Relaxed structures: Fm-3m Ag(100) on Cmcm HfGe2(010)

8 cells of Ag(100) on 5 of HfGe2(010), with [010] along [10-2]; the film is strained by +3.5% and +2.2% in the plane and −4.0% along its normal. The learned potential PET-MAD placed the film on the substrate, for up to three pairs of terminations. DFT then relaxed up to 6 Å on each side of the interface, with the rest of the substrate held and the rest of the film rigid, and the same atoms of each slab alone.

The interface (Ag48Ge40Hf20), relaxed in r2SCAN+rVV10:
108
Lattice="-7.4656 3.7797 0 -3.7328 -7.5595 0 0 0 38.4" pbc="T T F"
Ge -6.533 -5.663 6.842
Ge -2.8 -5.663 6.842
Ge -6.533 -1.884 6.842
Ge -2.8 -1.884 6.842
Ge -6.533 1.896 6.842
Ge -8.396 -3.769 6.861
Ge -4.663 -3.769 6.861
Ge -8.396 0.011 6.861
Ge -4.663 0.011 6.861
Ge -0.93 0.011 6.861
Hf -4.666 -5.67 9.149
Hf -8.399 -1.89 9.149
Hf -4.666 -1.89 9.149
Hf -0.933 -1.89 9.149
Hf -4.666 1.889 9.149
Ge -10.265 -3.781 9.511
Ge -6.532 -3.781 9.511
Ge -2.8 -3.781 9.511
Ge -6.532 -0.002 9.511
Ge -2.8 -0.002 9.511
Ge -8.399 -3.78 11.405
Ge -4.666 -3.78 11.405
Ge -8.399 0 11.405
Ge -4.666 0 11.405
Ge -0.933 0 11.405
Hf -6.532 -5.67 12.101
Hf -2.8 -5.67 12.101
Hf -6.532 -1.89 12.101
Hf -2.8 -1.89 12.101
Hf -6.532 1.89 12.101
Ge -10.265 -3.78 14.25
Ge -6.532 -3.78 14.25
Ge -2.8 -3.78 14.25
Ge -6.532 0 14.25
Ge -2.8 0 14.25
Ge -4.666 -5.67 14.258
Ge -8.399 -1.89 14.258
Ge -4.666 -1.89 14.258
Ge -0.933 -1.89 14.258
Ge -4.666 1.89 14.258
Hf -8.399 -3.757 16.376
Hf -4.682 -3.794 16.398
Hf -8.391 0.03 16.396
Hf -4.676 -0.015 16.375
Hf -0.935 0.007 16.39
Ge -10.252 -1.866 17.118
Ge -6.546 -1.883 17.106
Ge -2.811 -1.893 17.115
Ge -6.635 -5.687 17.242
Ge -6.446 1.921 17.245
Ge -4.653 -5.7 18.98
Ge -8.369 -1.882 19.048
Ge -4.716 -1.867 18.988
Ge -0.965 -1.833 19.015
Hf -10.194 -3.785 19.326
Hf -6.545 -3.845 19.324
Hf -2.887 0.037 19.337
Hf -6.546 0.083 19.326
Hf -2.815 -3.762 19.421
Ge -4.685 1.906 20.121
Ag -3.731 -5.679 21.619
Ag -4.793 -2.812 21.62
Ag -1.969 -1.767 21.633
Ag -8.378 -0.821 21.653
Ag -7.639 -3.64 21.921
Ag -5.561 0.017 21.965
Ag -2.79 1.099 21.951
Ag -6.648 2.804 21.954
Ag -2.866 -3.712 23.61
Ag -5.604 -4.572 23.751
Ag -9.471 -2.702 23.772
Ag -6.591 -1.825 23.752
Ag -3.709 -0.937 23.772
Ag -0.99 0.069 23.762
Ag -7.586 0.945 23.78
Ag -4.719 1.976 23.875
Ag -3.807 -5.562 25.696
Ag -7.527 -3.669 25.684
Ag -4.705 -2.754 25.697
Ag -1.921 -1.845 25.703
Ag -8.485 -0.88 25.698
Ag -5.653 0.043 25.676
Ag -2.829 1.029 25.68
Ag -6.623 2.907 25.688
Ag -5.661 -4.647 27.637
Ag -2.862 -3.702 27.637
Ag -9.394 -2.757 27.637
Ag -6.595 -1.812 27.637
Ag -3.795 -0.867 27.637
Ag -0.995 0.078 27.637
Ag -7.528 1.023 27.637
Ag -4.728 1.968 27.637
Ag -3.798 -5.593 29.606
Ag -7.531 -3.703 29.606
Ag -4.731 -2.758 29.606
Ag -1.931 -1.813 29.606
Ag -8.464 -0.868 29.606
Ag -5.664 0.077 29.606
Ag -2.865 1.022 29.606
Ag -6.597 2.911 29.606
Ag -5.666 -4.646 31.525
Ag -2.867 -3.701 31.525
Ag -9.399 -2.756 31.525
Ag -6.599 -1.812 31.525
Ag -3.8 -0.866 31.525
Ag -1 0.078 31.525
Ag -7.533 1.023 31.525
Ag -4.733 1.968 31.525

The strained slab of Fm-3m Ag(100) alone (Ag48), relaxed in r2SCAN+rVV10:
48
Lattice="-7.4656 3.7797 0 -3.7328 -7.5595 0 0 0 23.04" pbc="T T F"
Ag -3.818 -5.551 6.665
Ag -7.551 -3.661 6.665
Ag -4.751 -2.716 6.665
Ag -1.952 -1.771 6.665
Ag -8.484 -0.826 6.665
Ag -5.684 0.119 6.665
Ag -2.885 1.063 6.665
Ag -6.618 2.953 6.665
Ag -5.684 -4.606 8.59
Ag -2.884 -3.662 8.59
Ag -9.417 -2.717 8.59
Ag -6.617 -1.772 8.59
Ag -3.818 -0.827 8.59
Ag -1.018 0.118 8.59
Ag -7.55 1.063 8.59
Ag -4.751 2.008 8.59
Ag -3.817 -5.552 10.524
Ag -7.55 -3.662 10.524
Ag -4.75 -2.717 10.524
Ag -1.95 -1.772 10.524
Ag -8.483 -0.827 10.524
Ag -5.683 0.118 10.524
Ag -2.884 1.063 10.524
Ag -6.616 2.953 10.524
Ag -5.683 -4.607 12.497
Ag -2.883 -3.662 12.497
Ag -9.415 -2.717 12.497
Ag -6.616 -1.772 12.497
Ag -3.816 -0.827 12.497
Ag -1.017 0.118 12.497
Ag -7.549 1.063 12.497
Ag -4.749 2.008 12.497
Ag -3.819 -5.553 14.466
Ag -7.552 -3.663 14.466
Ag -4.752 -2.718 14.466
Ag -1.953 -1.773 14.466
Ag -8.485 -0.828 14.466
Ag -5.686 0.117 14.466
Ag -2.886 1.062 14.466
Ag -6.619 2.951 14.466
Ag -5.688 -4.606 16.385
Ag -2.888 -3.661 16.385
Ag -9.42 -2.716 16.385
Ag -6.621 -1.772 16.385
Ag -3.821 -0.827 16.385
Ag -1.022 0.118 16.385
Ag -7.554 1.063 16.385
Ag -4.754 2.008 16.385

The interface (Ag48Ge40Hf20), relaxed in r2SCAN+rVV10:
108
Lattice="-7.4656 3.7797 0 -3.7328 -7.5595 0 0 0 38.4" pbc="T T F"
Ge -6.532 -5.672 6.922
Ge -10.265 -1.893 6.922
Ge -6.532 -1.893 6.922
Ge -2.8 -1.893 6.922
Ge -6.532 1.887 6.922
Hf -8.401 -3.782 7.082
Hf -4.669 -3.782 7.082
Hf -8.401 -0.002 7.082
Hf -4.669 -0.002 7.082
Hf -0.936 -0.002 7.082
Ge -4.667 -5.672 9.052
Ge -8.4 -1.893 9.052
Ge -4.667 -1.893 9.052
Ge -0.935 -1.893 9.052
Ge -4.667 1.887 9.052
Hf -10.265 -3.784 9.776
Hf -6.532 -3.784 9.776
Hf -2.799 -3.784 9.776
Hf -6.532 -0.004 9.776
Hf -2.799 -0.004 9.776
Ge -6.532 -5.67 11.905
Ge -2.8 -5.67 11.905
Ge -8.399 -3.78 11.914
Ge -4.666 -3.78 11.914
Ge -6.532 -1.89 11.905
Ge -2.8 -1.89 11.905
Ge -8.399 0 11.914
Ge -4.666 0 11.914
Ge -0.933 0 11.914
Ge -6.532 1.89 11.905
Hf -4.666 -5.67 14.063
Hf -8.399 -1.89 14.063
Hf -4.666 -1.89 14.063
Hf -0.933 -1.89 14.063
Hf -4.666 1.89 14.063
Ge -10.265 -3.78 14.759
Ge -6.532 -3.78 14.759
Ge -2.8 -3.78 14.759
Ge -6.532 0 14.759
Ge -2.8 0 14.759
Ge -8.407 -3.777 16.547
Ge -4.657 -3.78 16.546
Ge -8.401 -0.009 16.542
Ge -0.93 0.011 16.542
Ge -4.665 0.001 16.554
Hf -6.539 -5.662 17.207
Hf -2.799 -5.668 17.244
Hf -6.525 -1.895 17.209
Hf -2.791 -1.882 17.203
Hf -6.539 1.884 17.201
Ge -6.532 -3.778 19.336
Ge -8.398 1.89 19.315
Ge -4.676 -5.634 19.401
Ge -10.3 -3.792 19.432
Ge -2.767 -3.766 19.431
Ge -8.387 -1.918 19.407
Ge -4.64 -1.907 19.362
Ge -6.547 -0.019 19.375
Ge -2.78 0.025 19.379
Ge -4.691 1.91 19.357
Ag -4.655 0.015 21.502
Ag -5.569 -6.609 21.732
Ag -9.293 -4.69 21.735
Ag -3.729 -2.828 21.741
Ag -10.251 -1.872 21.684
Ag -7.47 -0.918 21.732
Ag -6.509 -3.761 21.881
Ag -8.378 1.911 21.866
Ag -4.623 -4.742 23.708
Ag -1.879 -3.781 23.704
Ag -11.148 -3.74 23.702
Ag -8.404 -2.782 23.707
Ag -5.557 -1.822 23.67
Ag -2.828 -0.891 23.666
Ag -6.467 0.929 23.663
Ag -3.74 1.86 23.668
Ag -5.589 -6.603 25.597
Ag -9.305 -4.719 25.594
Ag -6.514 -3.761 25.564
Ag -3.723 -2.803 25.595
Ag -10.246 -1.871 25.637
Ag -7.438 -0.918 25.598
Ag -4.647 0.02 25.626
Ag -8.379 1.909 25.561
Ag -7.447 -5.651 27.534
Ag -4.647 -4.706 27.534
Ag -11.179 -3.761 27.534
Ag -8.38 -2.816 27.534
Ag -5.58 -1.871 27.534
Ag -2.781 -0.926 27.534
Ag -9.313 0.019 27.534
Ag -6.513 0.964 27.534
Ag -5.583 -6.597 29.503
Ag -9.316 -4.707 29.503
Ag -6.516 -3.762 29.503
Ag -3.717 -2.817 29.503
Ag -10.249 -1.872 29.503
Ag -7.45 -0.927 29.503
Ag -4.65 0.018 29.503
Ag -8.383 1.908 29.503
Ag -7.452 -5.65 31.422
Ag -4.652 -4.705 31.422
Ag -11.184 -3.76 31.422
Ag -8.385 -2.815 31.422
Ag -5.585 -1.87 31.422
Ag -2.786 -0.925 31.422
Ag -9.318 0.02 31.422
Ag -6.519 0.965 31.422
